Relaxed structures: Fm-3m LiCl(100) on Pm-3m Mg3NF3(100)

5 cells of LiCl(100) on 4 of Mg3NF3(100), with [031] along [010]; the film is strained by +4.1% and +4.1% in the plane and −2.4% along its normal. The learned potential PET-MAD placed the film on the substrate, for up to three pairs of terminations. DFT then relaxed up to 6 Å on each side of the interface, with the rest of the substrate held and the rest of the film rigid, and the same atoms of each slab alone.

The interface (40 Cl, 60 F, 40 Li, 60 Mg and 20 N atoms), relaxed in r2SCAN+rVV10:
220
Lattice="8.3625 0 0 0 8.3625 0 0 0 53.76" pbc="T T F"
F 4.176 2.088 7.305
F 8.357 2.088 7.305
F 2.084 4.179 7.304
F 6.266 4.179 7.304
F 4.176 6.27 7.305
F 8.357 6.27 7.305
F 2.084 8.361 7.304
F 6.266 8.361 7.304
Mg 2.087 2.087 7.373
Mg 6.268 2.087 7.373
Mg 2.087 6.268 7.373
Mg 6.268 6.268 7.373
N 2.087 2.088 9.427
Mg 4.178 2.087 9.401
N 6.268 2.088 9.427
Mg 8.359 2.087 9.401
Mg 2.085 4.179 9.399
F 4.178 4.179 9.438
Mg 6.267 4.179 9.399
F 8.359 4.179 9.438
N 2.087 6.269 9.427
Mg 4.178 6.269 9.401
N 6.268 6.269 9.427
Mg 8.359 6.269 9.401
Mg 2.085 8.36 9.399
F 4.178 8.361 9.438
Mg 6.267 8.36 9.399
F 8.359 8.361 9.438
Mg 2.089 2.089 11.518
F 4.179 2.089 11.518
Mg 6.271 2.089 11.518
F 8.36 2.089 11.518
F 2.087 4.18 11.519
F 6.268 4.18 11.519
Mg 2.089 6.271 11.518
F 4.179 6.271 11.518
Mg 6.271 6.271 11.518
F 8.36 6.271 11.518
F 2.087 8.361 11.519
F 6.268 8.361 11.519
F 0 0 13.614
Mg 2.091 0 13.614
F 4.181 0 13.614
Mg 6.272 0 13.614
Mg 0 2.091 13.614
N 2.091 2.091 13.614
Mg 4.181 2.091 13.614
N 6.272 2.091 13.614
F 0 4.181 13.614
Mg 2.091 4.181 13.614
F 4.181 4.181 13.614
Mg 6.272 4.181 13.614
Mg 0 6.272 13.614
N 2.091 6.272 13.614
Mg 4.181 6.272 13.614
N 6.272 6.272 13.614
F 2.091 0 15.704
F 6.272 0 15.704
F 0 2.091 15.704
Mg 2.091 2.091 15.704
F 4.181 2.091 15.704
Mg 6.272 2.091 15.704
F 2.091 4.181 15.704
F 6.272 4.181 15.704
F 0 6.272 15.704
Mg 2.091 6.272 15.704
F 4.181 6.272 15.704
Mg 6.272 6.272 15.704
F 0 0 17.795
Mg 2.091 0 17.795
F 4.181 0 17.795
Mg 6.272 0 17.795
Mg 0 2.091 17.795
N 2.091 2.091 17.795
Mg 4.181 2.091 17.795
N 6.272 2.091 17.795
F 0 4.181 17.795
Mg 2.091 4.181 17.795
F 4.181 4.181 17.795
Mg 6.272 4.181 17.795
Mg 0 6.272 17.795
N 2.091 6.272 17.795
Mg 4.181 6.272 17.795
N 6.272 6.272 17.795
F 2.091 0 19.886
F 6.272 0 19.886
F 0 2.091 19.886
Mg 2.091 2.091 19.886
F 4.181 2.091 19.886
Mg 6.272 2.091 19.886
F 2.091 4.181 19.886
F 6.272 4.181 19.886
F 0 6.272 19.886
Mg 2.091 6.272 19.886
F 4.181 6.272 19.886
Mg 6.272 6.272 19.886
F 0 0 21.973
Mg 2.091 0.003 21.98
F 4.181 0 21.983
Mg 0.003 2.088 21.989
N 2.099 2.088 21.988
Mg 4.184 2.09 21.98
N 6.269 2.082 21.988
F 0 4.181 21.995
Mg 2.093 4.184 21.989
F 4.181 4.181 21.973
Mg 6.269 4.178 21.989
N 2.093 6.281 21.988
Mg 4.178 6.272 21.98
N 6.263 6.274 21.988
Mg 8.36 6.274 21.988
Mg 6.272 8.359 21.98
F 0.011 2.029 24.042
F 2.153 4.192 24.042
F 6.211 4.17 24.042
F 8.352 6.334 24.042
F 2.13 0.011 24.126
Mg 6.237 2.031 24.094
Mg 2.15 2.056 24.094
F 4.193 2.052 24.126
Mg 2.126 6.331 24.093
F 4.17 6.311 24.126
Mg 6.213 6.307 24.093
F 6.233 8.351 24.126
F 0.001 4.181 25.79
Mg 0.017 2.112 26.046
Mg 2.071 4.197 26.045
Mg 6.293 4.165 26.045
Mg 8.347 6.251 26.045
F 0.001 0 26.152
N 2.079 2.141 26.229
N 6.322 2.102 26.228
F 4.182 4.181 26.153
N 6.284 6.222 26.229
N 2.041 6.26 26.229
Mg 2.058 0.02 26.351
Mg 4.202 2.124 26.352
Mg 4.161 6.238 26.351
Mg 6.306 8.342 26.352
F 4.181 -0.001 26.482
Li 6.54 2.179 28.311
Li 2.003 2.357 28.311
Li 6.36 6.005 28.31
Li 1.826 6.185 28.311
Cl 8.358 4.175 28.72
Cl 1.736 0.147 28.907
Cl 4.33 2.444 28.907
Cl 4.035 5.916 28.906
Cl 6.627 8.214 28.906
Li 4.183 -0.001 29.326
Li 1.549 0.747 31.622
Cl 7.539 1.716 31.563
Li 4.939 2.635 31.623
Cl 2.461 3.356 31.561
Li 0.003 4.177 31.59
Cl 5.899 4.999 31.562
Li 3.438 5.718 31.623
Cl 0.82 6.641 31.56
Li 6.826 7.611 31.623
Cl 4.179 8.359 31.618
Cl 1.672 0.833 34.054
Li 7.526 1.669 34.054
Cl 5.017 2.505 34.054
Li 2.508 3.341 34.054
Cl -0.001 4.178 34.054
Li 5.853 5.014 34.054
Cl 3.344 5.85 34.054
Li 0.836 6.686 34.054
Cl 6.689 7.523 34.054
Li 4.181 8.359 34.054
Li 1.672 0.833 36.535
Cl 7.526 1.669 36.535
Li 5.017 2.505 36.535
Cl 2.508 3.341 36.535
Li -0.001 4.178 36.535
Cl 5.853 5.014 36.535
Li 3.344 5.85 36.535
Cl 0.836 6.686 36.535
Li 6.689 7.523 36.535
Cl 4.181 8.359 36.535
Cl 1.672 0.833 39.016
Li 7.526 1.669 39.016
Cl 5.017 2.505 39.016
Li 2.508 3.341 39.016
Cl -0.001 4.178 39.016
Li 5.853 5.014 39.016
Cl 3.344 5.85 39.016
Li 0.836 6.686 39.016
Cl 6.689 7.523 39.016
Li 4.181 8.359 39.016
Li 1.672 0.833 41.497
Cl 7.526 1.669 41.497
Li 5.017 2.505 41.497
Cl 2.508 3.341 41.497
Li -0.001 4.178 41.497
Cl 5.853 5.014 41.497
Li 3.344 5.85 41.497
Cl 0.836 6.686 41.497
Li 6.689 7.523 41.497
Cl 4.181 8.359 41.497
Li 4.196 0.005 44.013
Cl 1.669 0.83 43.952
Li 7.541 1.677 44.013
Cl 5.014 2.502 43.952
Li 2.524 3.35 44.013
Cl 8.359 4.175 43.952
Li 5.869 5.022 44.013
Cl 3.341 5.847 43.952
Li 0.851 6.695 44.013
Cl 6.686 7.519 43.952
Li 1.677 0.836 46.331
Li 5.022 2.509 46.331
Li 0.004 4.181 46.331
Li 3.349 5.854 46.331
Li 6.694 7.526 46.331
Cl 7.526 1.666 46.505
Cl 2.509 3.339 46.505
Cl 5.854 5.011 46.505
Cl 0.836 6.684 46.505
Cl 4.181 8.356 46.505

The strained slab of Fm-3m LiCl(100) alone (40 Cl and 40 Li atoms), relaxed in r2SCAN+rVV10:
80
Lattice="8.3625 0 0 0 8.3625 0 0 0 30.72" pbc="T T F"
Cl 1.666 0.829 6.631
Cl 5.011 2.502 6.631
Cl 8.356 4.174 6.631
Cl 3.339 5.847 6.631
Cl 6.684 7.519 6.631
Li 7.522 1.668 6.805
Li 2.504 3.34 6.805
Li 5.849 5.013 6.805
Li 0.832 6.685 6.805
Li 4.177 8.358 6.805
Li 1.668 0.832 9.124
Li 5.013 2.504 9.124
Li 8.358 4.177 9.124
Li 3.341 5.849 9.124
Li 6.686 7.522 9.124
Cl 7.521 1.667 9.184
Cl 2.503 3.34 9.184
Cl 5.848 5.012 9.184
Cl 0.831 6.685 9.184
Cl 4.176 8.357 9.184
Cl 1.667 0.833 11.638
Li 7.521 1.669 11.638
Cl 5.012 2.505 11.638
Li 2.503 3.341 11.638
Cl 8.357 4.178 11.638
Li 5.848 5.014 11.638
Cl 3.34 5.85 11.638
Li 0.831 6.686 11.638
Cl 6.685 7.523 11.638
Li 4.176 8.359 11.638
Li 1.667 0.833 14.119
Cl 7.521 1.669 14.119
Li 5.012 2.505 14.119
Cl 2.503 3.341 14.119
Li 8.357 4.178 14.119
Cl 5.848 5.014 14.119
Li 3.34 5.85 14.119
Cl 0.831 6.686 14.119
Li 6.685 7.523 14.119
Cl 4.176 8.359 14.119
Cl 1.667 0.833 16.6
Li 7.521 1.669 16.6
Cl 5.012 2.505 16.6
Li 2.503 3.341 16.6
Cl 8.357 4.178 16.6
Li 5.848 5.014 16.6
Cl 3.34 5.85 16.6
Li 0.831 6.686 16.6
Cl 6.685 7.523 16.6
Li 4.176 8.359 16.6
Li 1.667 0.833 19.081
Cl 7.521 1.669 19.081
Li 5.012 2.505 19.081
Cl 2.503 3.341 19.081
Li 8.357 4.178 19.081
Cl 5.848 5.014 19.081
Li 3.34 5.85 19.081
Cl 0.831 6.686 19.081
Li 6.685 7.523 19.081
Cl 4.176 8.359 19.081
Cl 1.664 0.83 21.536
Cl 5.009 2.502 21.536
Cl 8.354 4.175 21.536
Cl 3.337 5.847 21.536
Cl 6.682 7.519 21.536
Li 4.191 0.005 21.596
Li 7.536 1.677 21.596
Li 2.519 3.35 21.596
Li 5.864 5.022 21.596
Li 0.847 6.695 21.596
Li 1.672 0.836 23.915
Li 5.017 2.509 23.915
Li 0 4.181 23.915
Li 3.345 5.854 23.915
Li 6.69 7.526 23.915
Cl 7.522 1.666 24.089
Cl 2.504 3.339 24.089
Cl 5.849 5.011 24.089
Cl 0.832 6.684 24.089
Cl 4.177 8.356 24.089

The interface (40 Cl, 60 F, 40 Li, 60 Mg and 20 N atoms), relaxed in r2SCAN+rVV10:
220
Lattice="8.3625 0 0 0 8.3625 0 0 0 53.76" pbc="T T F"
F 4.177 4.178 7.339
F 8.358 4.178 7.339
F 4.177 8.36 7.339
F 8.358 8.36 7.339
Mg 4.176 2.087 7.549
Mg 8.357 2.087 7.549
Mg 2.086 4.178 7.55
Mg 6.267 4.178 7.55
Mg 4.176 6.269 7.549
Mg 8.357 6.269 7.549
Mg 2.086 8.359 7.55
Mg 6.267 8.359 7.55
N 2.085 2.088 7.588
N 6.266 2.088 7.588
N 2.085 6.269 7.588
N 6.266 6.269 7.588
Mg 2.087 2.088 9.68
F 4.178 2.087 9.687
Mg 6.268 2.088 9.68
F 8.359 2.087 9.687
F 2.086 4.179 9.687
F 6.267 4.179 9.687
Mg 2.087 6.269 9.68
F 4.178 6.269 9.687
Mg 6.268 6.269 9.68
F 8.359 6.269 9.687
F 2.086 8.36 9.687
F 6.267 8.36 9.687
F 0 0 11.793
F 4.181 0 11.793
N 2.09 2.09 11.789
Mg 4.18 2.089 11.782
N 6.271 2.09 11.789
Mg 8.361 2.089 11.782
F 0 4.181 11.793
Mg 2.091 4.18 11.78
F 4.181 4.181 11.793
Mg 6.272 4.18 11.78
N 2.09 6.271 11.789
Mg 4.18 6.27 11.782
N 6.271 6.271 11.789
Mg 8.361 6.27 11.782
Mg 2.091 8.361 11.78
Mg 6.272 8.361 11.78
F 2.091 0 13.883
F 6.272 0 13.883
F 0 2.091 13.883
Mg 2.091 2.091 13.883
F 4.181 2.091 13.883
Mg 6.272 2.091 13.883
F 2.091 4.181 13.883
F 6.272 4.181 13.883
F 0 6.272 13.883
Mg 2.091 6.272 13.883
F 4.181 6.272 13.883
Mg 6.272 6.272 13.883
F 0 0 15.974
Mg 2.091 0 15.974
F 4.181 0 15.974
Mg 6.272 0 15.974
Mg 0 2.091 15.974
N 2.091 2.091 15.974
Mg 4.181 2.091 15.974
N 6.272 2.091 15.974
F 0 4.181 15.974
Mg 2.091 4.181 15.974
F 4.181 4.181 15.974
Mg 6.272 4.181 15.974
Mg 0 6.272 15.974
N 2.091 6.272 15.974
Mg 4.181 6.272 15.974
N 6.272 6.272 15.974
F 2.091 0 18.065
F 6.272 0 18.065
F 0 2.091 18.065
Mg 2.091 2.091 18.065
F 4.181 2.091 18.065
Mg 6.272 2.091 18.065
F 2.091 4.181 18.065
F 6.272 4.181 18.065
F 0 6.272 18.065
Mg 2.091 6.272 18.065
F 4.181 6.272 18.065
Mg 6.272 6.272 18.065
F 0 0 20.155
Mg 2.091 0 20.155
F 4.181 0 20.155
Mg 6.272 0 20.155
Mg 0 2.091 20.155
N 2.091 2.091 20.155
Mg 4.181 2.091 20.155
N 6.272 2.091 20.155
F 0 4.181 20.155
Mg 2.091 4.181 20.155
F 4.181 4.181 20.155
Mg 6.272 4.181 20.155
Mg 0 6.272 20.155
N 2.091 6.272 20.155
Mg 4.181 6.272 20.155
N 6.272 6.272 20.155
F 2.099 0.013 22.259
F 0.01 2.082 22.257
Mg 2.115 2.092 22.257
F 4.193 2.083 22.259
Mg 6.271 2.067 22.256
F 2.099 4.194 22.257
F 6.262 4.172 22.256
Mg 2.09 6.298 22.257
F 4.17 6.284 22.259
Mg 6.248 6.276 22.256
F 8.351 6.283 22.257
F 6.262 8.353 22.258
F 8.36 0.004 24.348
Mg 0.02 2.094 24.338
Mg 2.089 4.204 24.34
F 4.182 4.185 24.345
Mg 6.271 4.166 24.329
F 8.361 4.185 24.258
Mg 8.343 6.274 24.34
Mg 2.089 0.025 24.397
N 2.127 2.1 24.359
Mg 4.202 2.095 24.395
N 6.277 2.057 24.359
N 2.084 6.313 24.36
Mg 4.158 6.276 24.392
N 6.233 6.27 24.358
Mg 6.272 8.345 24.389
F 4.183 0.004 24.45
F 0.056 2.15 26.354
Mg 6.39 2.123 26.43
Mg 2.081 2.212 26.435
F 6.324 4.13 26.35
F 2.034 4.243 26.355
Mg 6.275 6.141 26.429
F 8.303 6.217 26.357
Mg 1.975 6.27 26.437
F 2.026 0.116 26.664
F 4.292 2.162 26.665
F 4.076 6.219 26.664
F 6.328 8.255 26.666
Li 6.445 8.112 28.585
Li 4.473 2.306 28.744
Li 1.894 0.313 28.77
Li 3.882 6.095 28.768
Cl 6.935 2.072 28.894
Cl 2.126 2.78 28.899
Cl 6.236 5.629 28.895
Cl 1.417 6.324 28.899
Li 8.359 4.209 28.953
Cl 4.181 0.018 29.144
Li 4.238 0.008 31.543
Cl 1.589 0.744 31.473
Li 7.417 1.694 31.503
Cl 4.902 2.582 31.479
Li 2.479 3.246 31.505
Cl 8.356 4.201 31.453
Li 5.886 5.163 31.509
Cl 3.457 5.804 31.475
Li 0.92 6.687 31.507
Cl 6.741 7.641 31.509
Cl 4.174 0.02 33.973
Li 1.666 0.856 33.973
Cl 7.519 1.693 33.973
Li 5.011 2.529 33.973
Cl 2.502 3.365 33.973
Li 8.355 4.201 33.973
Cl 5.847 5.037 33.973
Li 3.338 5.874 33.973
Cl 0.829 6.71 33.973
Li 6.683 7.546 33.973
Li 4.174 0.02 36.454
Cl 1.666 0.856 36.454
Li 7.519 1.693 36.454
Cl 5.011 2.529 36.454
Li 2.502 3.365 36.454
Cl 8.355 4.201 36.454
Li 5.847 5.037 36.454
Cl 3.338 5.874 36.454
Li 0.829 6.71 36.454
Cl 6.683 7.546 36.454
Cl 4.174 0.02 38.935
Li 1.666 0.856 38.935
Cl 7.519 1.693 38.935
Li 5.011 2.529 38.935
Cl 2.502 3.365 38.935
Li 8.355 4.201 38.935
Cl 5.847 5.037 38.935
Li 3.338 5.874 38.935
Cl 0.829 6.71 38.935
Li 6.683 7.546 38.935
Li 4.174 0.02 41.416
Cl 1.666 0.856 41.416
Li 7.519 1.693 41.416
Cl 5.011 2.529 41.416
Li 2.502 3.365 41.416
Cl 8.355 4.201 41.416
Li 5.847 5.037 41.416
Cl 3.338 5.874 41.416
Li 0.829 6.71 41.416
Cl 6.683 7.546 41.416
Cl 4.171 0.017 43.871
Li 1.681 0.865 43.931
Cl 7.516 1.69 43.871
Li 5.026 2.537 43.931
Cl 2.499 3.362 43.871
Li 0.009 4.21 43.931
Cl 5.844 5.035 43.871
Li 3.353 5.882 43.931
Cl 0.826 6.707 43.871
Li 6.698 7.555 43.931
Li 4.179 0.023 46.25
Li 7.524 1.696 46.25
Li 2.507 3.368 46.25
Li 5.852 5.041 46.25
Li 0.834 6.713 46.25
Cl 1.666 0.854 46.424
Cl 5.011 2.526 46.424
Cl 8.356 4.199 46.424
Cl 3.339 5.871 46.424
Cl 6.684 7.543 46.424
